Relaxed structures: C2/c BiVO4(010) on Cmcm CaSO4(010)

2 cells of BiVO4(010) on 1 of CaSO4(010), with [100] along [100]; the film is strained by −3.6% and −4.0% in the plane and +4.4% along its normal. The learned potential PET-MAD placed the film on the substrate, for up to three pairs of terminations. DFT then relaxed up to 6 Å on each side of the interface, with the rest of the substrate held and the rest of the film rigid, and the same atoms of each slab alone.

The interface (16 Bi, 12 Ca, 112 O, 12 S and 16 V atoms), relaxed in r2SCAN+rVV10:
168
Lattice="6.9452 0 0 0 6.9712 0 0 0 56" pbc="T T F"
O 4.696 1.746 6.745
O 2.242 1.742 6.754
S 3.472 1.742 7.551
Ca 6.942 1.737 7.632
O 0.01 4.022 7.84
O 0 6.422 7.835
O 3.478 0.542 8.456
O 3.475 2.939 8.46
S 0.001 5.223 8.682
Ca 3.47 5.225 8.951
O 1.187 5.23 9.592
O 5.753 5.22 9.582
O 1.19 1.741 9.827
O 5.757 1.74 9.828
Ca 3.472 1.741 10.636
S 0.001 1.742 10.704
O 3.473 4.044 11.038
O 3.473 6.409 11.035
O 0.001 0.558 11.59
O 0.002 2.925 11.589
Ca 0 5.228 11.883
S 3.473 5.227 11.928
O 2.284 5.228 12.794
O 4.661 5.228 12.794
O 2.284 1.743 12.928
O 4.661 1.743 12.928
Ca 0 1.743 13.784
S 3.473 1.743 13.801
O 0 4.049 14.127
O 0 6.408 14.127
O 3.473 0.563 14.685
O 3.473 2.922 14.685
S 0 5.228 15.011
Ca 3.473 5.228 15.028
O 1.188 5.228 15.884
O 5.757 5.228 15.884
O 1.188 1.743 16.018
O 5.757 1.743 16.018
S 0 1.743 16.891
Ca 3.473 1.743 16.874
O 3.473 4.049 17.217
O 3.473 6.408 17.217
O 0 0.563 17.775
O 0 2.922 17.775
Ca 0 5.228 18.118
S 3.473 5.228 18.101
O 2.284 5.228 18.974
O 4.661 5.228 18.974
O 2.284 1.743 19.108
O 4.661 1.743 19.108
Ca -0.001 1.743 19.986
S 3.473 1.742 19.98
O 0.013 4.048 20.302
O 6.916 6.41 20.299
O 3.467 0.56 20.872
O 3.483 2.923 20.876
Ca 3.462 5.226 21.206
S 6.936 5.231 21.191
O 5.741 5.204 22.062
O 1.184 5.262 22.064
O 5.753 1.677 22.194
O 1.202 1.811 22.177
Ca 3.48 1.736 22.988
S 0.011 1.752 23.08
O 3.619 6.399 23.409
O 3.265 4.042 23.458
O 0.103 0.556 23.919
O 6.878 2.959 23.902
S 3.443 5.238 24.308
Ca 6.929 5.243 24.326
O 4.655 5.043 25.144
O 2.251 5.473 25.157
O 4.28 0.728 26.059
O 2.64 2.947 26.268
O 0.027 3.867 26.419
O 6.822 6.658 26.447
V 5.321 0.123 27.181
Bi 1.86 0.033 27.336
V 1.451 3.483 27.284
Bi 4.909 3.558 27.301
O 4.622 5.698 27.999
O 2.005 4.914 28.147
O 5.5 1.473 28.265
O 1.19 2.084 28.287
O 6.363 3.934 29.236
O 0.325 6.664 29.245
O 3.724 3.178 29.334
O 2.96 0.396 29.392
Bi 6.815 1.797 30.182
V 6.838 5.292 30.184
V 3.348 1.804 30.305
Bi 3.361 5.278 30.271
O 1.245 4.858 31.132
O 5.503 5.732 31.141
O 4.703 1.425 31.247
O 1.998 2.209 31.24
O 0.285 0.458 32.345
O 6.434 3.163 32.342
O 3.758 3.944 32.345
O 2.961 6.649 32.342
V 1.623 0.065 33.318
Bi 5.094 0.064 33.303
Bi 1.622 3.55 33.303
V 5.095 3.55 33.318
O 2.023 1.447 34.261
O 4.699 2.167 34.259
O 5.495 4.932 34.261
O 1.226 5.652 34.259
O 6.435 0.424 35.344
O 0.288 3.19 35.344
O 2.962 3.909 35.344
O 3.761 6.675 35.344
Bi 3.357 1.81 36.301
V 6.831 1.808 36.286
V 3.358 5.294 36.286
Bi 6.83 5.296 36.301
O 1.224 1.419 37.259
O 5.491 2.201 37.256
O 4.697 4.905 37.259
O 2.018 5.686 37.256
O 3.758 0.458 38.379
O 2.961 3.163 38.377
O 0.285 3.944 38.379
O 6.434 6.649 38.377
Bi 1.622 0.064 39.337
Bi 5.094 3.55 39.337
V 5.095 0.065 39.352
V 1.623 3.55 39.352
O 5.495 1.447 40.295
O 1.226 2.167 40.293
O 2.023 4.932 40.295
O 4.699 5.652 40.293
O 2.962 0.424 41.378
O 3.761 3.19 41.378
O 6.435 3.909 41.378
O 0.288 6.675 41.378
V 3.358 1.808 42.32
Bi 6.83 1.81 42.336
Bi 3.357 5.296 42.336
V 6.831 5.294 42.32
O 4.697 1.419 43.294
O 2.018 2.201 43.291
O 1.224 4.905 43.294
O 5.491 5.686 43.291
O 0.293 0.474 44.457
O 6.424 3.147 44.454
O 3.766 3.959 44.457
O 2.952 6.633 44.454
V 1.621 0.061 45.421
Bi 5.094 0.06 45.404
Bi 1.621 3.546 45.404
V 5.093 3.547 45.421
O 4.703 2.14 46.346
O 1.23 5.625 46.346
O 2.01 1.465 46.355
O 5.482 4.95 46.355
O 6.468 0.352 47.365
O 0.24 3.249 47.355
O 2.995 3.838 47.365
O 3.712 6.734 47.355
Bi 3.349 1.799 48.276
V 6.827 1.804 48.295
V 3.355 5.29 48.295
Bi 6.822 5.285 48.276
O 1.209 1.502 49.258
O 5.505 2.115 49.256
O 4.682 4.988 49.258
O 2.032 5.601 49.256

The strained slab of C2/c BiVO4(010) alone (16 Bi, 64 O and 16 V atoms), relaxed in r2SCAN+rVV10:
96
Lattice="6.9452 0 0 0 6.9712 0 0 0 36" pbc="T T F"
O 6.342 0.031 6.564
O 3.685 0.623 6.611
O 2.874 3.516 6.565
O 0.217 4.113 6.61
Bi 1.495 0.017 7.542
V 4.979 0.128 7.528
Bi 4.97 3.502 7.543
V 1.508 3.615 7.528
O 1.088 2.058 8.262
O 4.562 5.542 8.264
O 5.253 1.446 8.657
O 1.782 4.933 8.657
O 3.601 3.203 9.402
O 0.128 6.688 9.403
O 2.803 0.373 9.511
O 6.276 3.859 9.512
V 3.339 1.783 10.372
Bi 6.769 1.783 10.413
Bi 3.296 5.269 10.413
V 6.812 5.268 10.373
O 4.692 1.418 11.354
O 2.058 2.222 11.364
O 1.219 4.904 11.354
O 5.53 5.707 11.366
O 0.279 0.468 12.528
O 6.428 3.173 12.525
O 3.752 3.954 12.528
O 2.955 6.659 12.525
V 1.617 0.075 13.501
Bi 5.088 0.074 13.486
Bi 1.616 3.56 13.486
V 5.089 3.56 13.501
O 2.017 1.457 14.444
O 4.693 2.177 14.442
O 5.489 4.942 14.444
O 1.22 5.662 14.442
O 6.429 0.434 15.527
O 0.282 3.2 15.527
O 2.956 3.919 15.527
O 3.755 6.685 15.527
Bi 3.351 1.82 16.485
V 6.825 1.818 16.469
V 3.352 5.304 16.469
Bi 6.824 5.306 16.485
O 1.218 1.429 17.442
O 5.485 2.211 17.44
O 4.691 4.915 17.442
O 2.012 5.696 17.44
O 3.752 0.468 18.563
O 2.955 3.173 18.56
O 0.279 3.954 18.563
O 6.428 6.659 18.56
Bi 1.616 0.074 19.521
V 5.089 0.075 19.535
V 1.617 3.56 19.535
Bi 5.088 3.56 19.521
O 5.489 1.457 20.478
O 1.22 2.177 20.476
O 2.017 4.942 20.478
O 4.693 5.662 20.476
O 2.956 0.434 21.562
O 3.755 3.2 21.561
O 6.429 3.919 21.562
O 0.282 6.685 21.561
V 3.352 1.818 22.503
Bi 6.824 1.82 22.519
Bi 3.351 5.306 22.519
V 6.825 5.304 22.503
O 4.691 1.429 23.477
O 2.012 2.211 23.474
O 1.218 4.915 23.477
O 5.485 5.696 23.474
O 0.287 0.484 24.64
O 6.418 3.157 24.637
O 3.76 3.969 24.64
O 2.946 6.643 24.637
V 1.615 0.071 25.604
Bi 5.088 0.07 25.588
Bi 1.615 3.556 25.588
V 5.087 3.557 25.604
O 2.003 1.475 26.539
O 4.697 2.15 26.529
O 5.476 4.96 26.539
O 1.224 5.635 26.529
O 6.462 0.362 27.548
O 0.234 3.259 27.539
O 2.989 3.848 27.548
O 3.706 6.744 27.539
Bi 3.343 1.809 28.459
V 6.821 1.814 28.478
V 3.349 5.3 28.478
Bi 6.816 5.295 28.459
O 1.203 1.512 29.441
O 5.499 2.125 29.439
O 4.676 4.998 29.441
O 2.026 5.611 29.439

The interface (16 Bi, 12 Ca, 112 O, 12 S and 16 V atoms), relaxed in r2SCAN+rVV10:
168
Lattice="6.9452 0 0 0 6.9712 0 0 0 56" pbc="T T F"
O 4.696 1.746 6.642
O 2.242 1.742 6.652
S 3.472 1.742 7.449
Ca 6.942 1.737 7.53
O 0.01 4.022 7.737
O 0 6.422 7.733
O 3.478 0.542 8.354
O 3.475 2.939 8.357
S 0.001 5.223 8.579
Ca 3.47 5.225 8.848
O 1.187 5.23 9.489
O 5.753 5.22 9.48
O 1.19 1.741 9.725
O 5.757 1.74 9.726
Ca 3.472 1.741 10.534
S 0.001 1.742 10.602
O 3.473 4.044 10.936
O 3.473 6.409 10.933
O 0.001 0.558 11.487
O 0.002 2.925 11.487
Ca 0 5.228 11.78
S 3.473 5.227 11.826
O 2.284 5.228 12.692
O 4.661 5.228 12.692
O 2.284 1.743 12.825
O 4.661 1.743 12.825
Ca 0 1.743 13.682
S 3.473 1.743 13.699
O 0 4.049 14.025
O 0 6.408 14.025
O 3.473 0.563 14.583
O 3.473 2.922 14.583
S 0 5.228 14.909
Ca 3.473 5.228 14.926
O 1.188 5.228 15.782
O 5.757 5.228 15.782
O 1.188 1.743 15.915
O 5.757 1.743 15.915
S 0 1.743 16.789
Ca 3.473 1.743 16.772
O 3.473 4.049 17.115
O 3.473 6.408 17.115
O 0 0.563 17.673
O 0 2.922 17.673
Ca 0 5.228 18.016
S 3.473 5.228 17.999
O 2.284 5.228 18.872
O 4.661 5.228 18.872
O 2.284 1.743 19.006
O 4.661 1.743 19.006
Ca 0 1.744 19.91
S 3.472 1.744 19.874
O 6.929 4.047 20.212
O 0.021 6.411 20.22
O 3.475 0.564 20.769
O 3.469 2.925 20.766
S 0.003 5.226 21.111
Ca 3.475 5.23 21.102
O 1.196 5.199 21.98
O 5.754 5.245 21.98
O 5.749 1.769 22.147
O 1.191 1.734 22.161
Ca 3.472 1.748 22.86
S 6.937 1.739 23.056
O 3.578 4.044 23.286
O 3.385 6.421 23.286
O 6.908 0.53 23.882
O 0.009 2.925 23.917
S 3.464 5.231 24.164
Ca 6.923 5.221 24.301
O 2.249 5.109 24.997
O 4.64 5.349 25.051
O 3.855 3.003 26.445
O 3.126 0.404 26.497
O 6.713 3.975 26.497
O 0.25 6.565 26.501
V 3.398 1.76 27.446
Bi 6.813 1.816 27.448
Bi 3.359 5.253 27.381
V 6.868 5.292 27.533
O 1.9 2.243 28.242
O 5.359 5.654 28.334
O 4.793 1.44 28.459
O 1.317 5.009 28.523
O 6.484 3.183 29.33
O 0.238 0.485 29.392
O 3.022 6.692 29.383
O 3.697 3.92 29.452
V 1.623 0.014 30.328
V 5.101 3.49 30.336
Bi 5.092 0.019 30.359
Bi 1.626 3.518 30.368
O 2.021 1.33 31.317
O 4.74 2.128 31.3
O 5.511 4.81 31.314
O 1.252 5.621 31.295
O 6.452 0.353 32.441
O 0.306 3.119 32.441
O 2.98 3.839 32.441
O 3.778 6.605 32.441
Bi 3.374 1.74 33.398
V 6.848 1.738 33.382
V 3.376 5.223 33.382
Bi 6.847 5.225 33.398
O 1.242 1.349 34.356
O 5.508 2.13 34.353
O 4.714 4.835 34.356
O 2.036 5.616 34.353
O 3.775 0.388 35.476
O 2.979 3.092 35.473
O 0.303 3.873 35.476
O 6.451 6.578 35.473
V 1.64 3.48 36.449
Bi 5.112 3.479 36.434
Bi 1.639 6.965 36.434
V 5.113 6.965 36.449
O 5.513 1.376 37.392
O 1.244 2.096 37.39
O 2.04 4.862 37.392
O 4.716 5.582 37.39
O 2.98 0.353 38.475
O 3.778 3.119 38.475
O 6.452 3.839 38.475
O 0.306 6.605 38.475
V 3.376 1.738 39.417
Bi 6.847 1.74 39.433
Bi 3.374 5.225 39.433
V 6.848 5.223 39.417
O 4.714 1.349 40.391
O 2.036 2.13 40.388
O 1.242 4.835 40.391
O 5.508 5.616 40.388
O 0.303 0.388 41.511
O 6.451 3.092 41.508
O 3.775 3.873 41.511
O 2.979 6.578 41.508
Bi 1.639 3.479 42.469
V 5.113 3.48 42.484
V 1.64 6.965 42.484
Bi 5.112 6.965 42.469
O 2.04 1.376 43.427
O 4.716 2.096 43.425
O 5.513 4.862 43.427
O 1.244 5.582 43.425
O 6.456 0.395 44.548
O 0.3 3.081 44.55
O 2.983 3.881 44.548
O 3.772 6.566 44.55
Bi 3.376 1.739 45.504
V 6.848 1.738 45.511
V 3.376 5.224 45.511
Bi 6.849 5.224 45.504
O 1.292 1.347 46.452
O 5.458 2.129 46.452
O 4.765 4.833 46.452
O 1.986 5.614 46.452
O 3.67 0.354 47.466
O 3.083 3.117 47.478
O 0.198 3.84 47.466
O 6.556 6.602 47.478
V 1.634 3.477 48.41
Bi 5.111 3.475 48.39
Bi 1.638 6.961 48.39
V 5.107 6.963 48.41
O 5.402 1.325 49.368
O 1.324 2.148 49.367
O 1.93 4.81 49.368
O 4.797 5.634 49.367

The strained slab of C2/c BiVO4(010) alone (16 Bi, 64 O and 16 V atoms), relaxed in r2SCAN+rVV10:
96
Lattice="6.9452 0 0 0 6.9712 0 0 0 36" pbc="T T F"
O 2.82 0.329 6.61
O 3.413 2.997 6.567
O 6.291 3.818 6.609
O 6.887 6.486 6.568
V 3.32 1.624 7.523
Bi 6.909 1.61 7.538
Bi 3.437 5.094 7.538
V 6.793 5.111 7.523
O 4.875 1.2 8.256
O 1.403 4.686 8.255
O 2.014 1.898 8.661
O 5.487 5.385 8.662
O 0.271 0.235 9.409
O 3.744 3.721 9.409
O 6.543 2.922 9.516
O 3.07 6.408 9.516
Bi 1.673 3.424 10.424
V 5.15 3.464 10.388
V 1.677 6.95 10.388
Bi 5.146 6.91 10.424
O 2.034 1.347 11.362
O 4.724 2.175 11.386
O 5.506 4.833 11.362
O 1.251 5.661 11.385
O 6.452 0.358 12.504
O 0.306 3.123 12.504
O 2.98 3.843 12.504
O 3.778 6.609 12.504
V 6.848 1.742 13.446
V 3.376 5.228 13.446
Bi 3.374 1.744 13.461
Bi 6.847 5.23 13.461
O 1.242 1.353 14.419
O 5.508 2.135 14.416
O 4.714 4.839 14.419
O 2.036 5.62 14.416
O 3.775 0.392 15.539
O 2.979 3.097 15.536
O 0.303 3.878 15.539
O 6.451 6.582 15.536
V 1.64 3.484 16.512
Bi 5.112 3.483 16.497
Bi 1.639 6.969 16.497
V 5.113 6.97 16.512
O 5.513 1.381 17.455
O 1.244 2.101 17.453
O 2.04 4.866 17.455
O 4.716 5.586 17.453
O 2.98 0.358 18.538
O 3.778 3.123 18.538
O 6.452 3.843 18.538
O 0.306 6.609 18.538
V 3.376 1.742 19.48
Bi 6.847 1.744 19.496
Bi 3.374 5.23 19.496
V 6.848 5.228 19.48
O 4.714 1.353 20.454
O 2.036 2.135 20.451
O 1.242 4.839 20.454
O 5.508 5.62 20.451
O 0.303 0.392 21.574
O 6.451 3.097 21.571
O 3.775 3.878 21.574
O 2.979 6.582 21.571
Bi 1.639 3.483 22.532
V 5.113 3.484 22.547
V 1.64 6.97 22.547
Bi 5.112 6.969 22.532
O 2.04 1.381 23.49
O 4.716 2.101 23.488
O 5.513 4.866 23.49
O 1.244 5.586 23.488
O 6.456 0.399 24.611
O 0.3 3.085 24.613
O 2.983 3.885 24.611
O 3.772 6.571 24.613
Bi 3.376 1.743 25.567
V 6.848 1.742 25.574
V 3.376 5.228 25.574
Bi 6.849 5.229 25.567
O 1.292 1.351 26.515
O 5.458 2.133 26.515
O 4.765 4.837 26.515
O 1.986 5.619 26.515
O 3.67 0.358 27.529
O 3.083 3.121 27.541
O 0.198 3.844 27.529
O 6.556 6.607 27.541
V 1.634 3.482 28.473
Bi 5.111 3.48 28.454
Bi 1.638 6.965 28.454
V 5.107 6.967 28.473
O 5.402 1.329 29.431
O 1.324 2.152 29.43
O 1.93 4.815 29.431
O 4.797 5.638 29.43
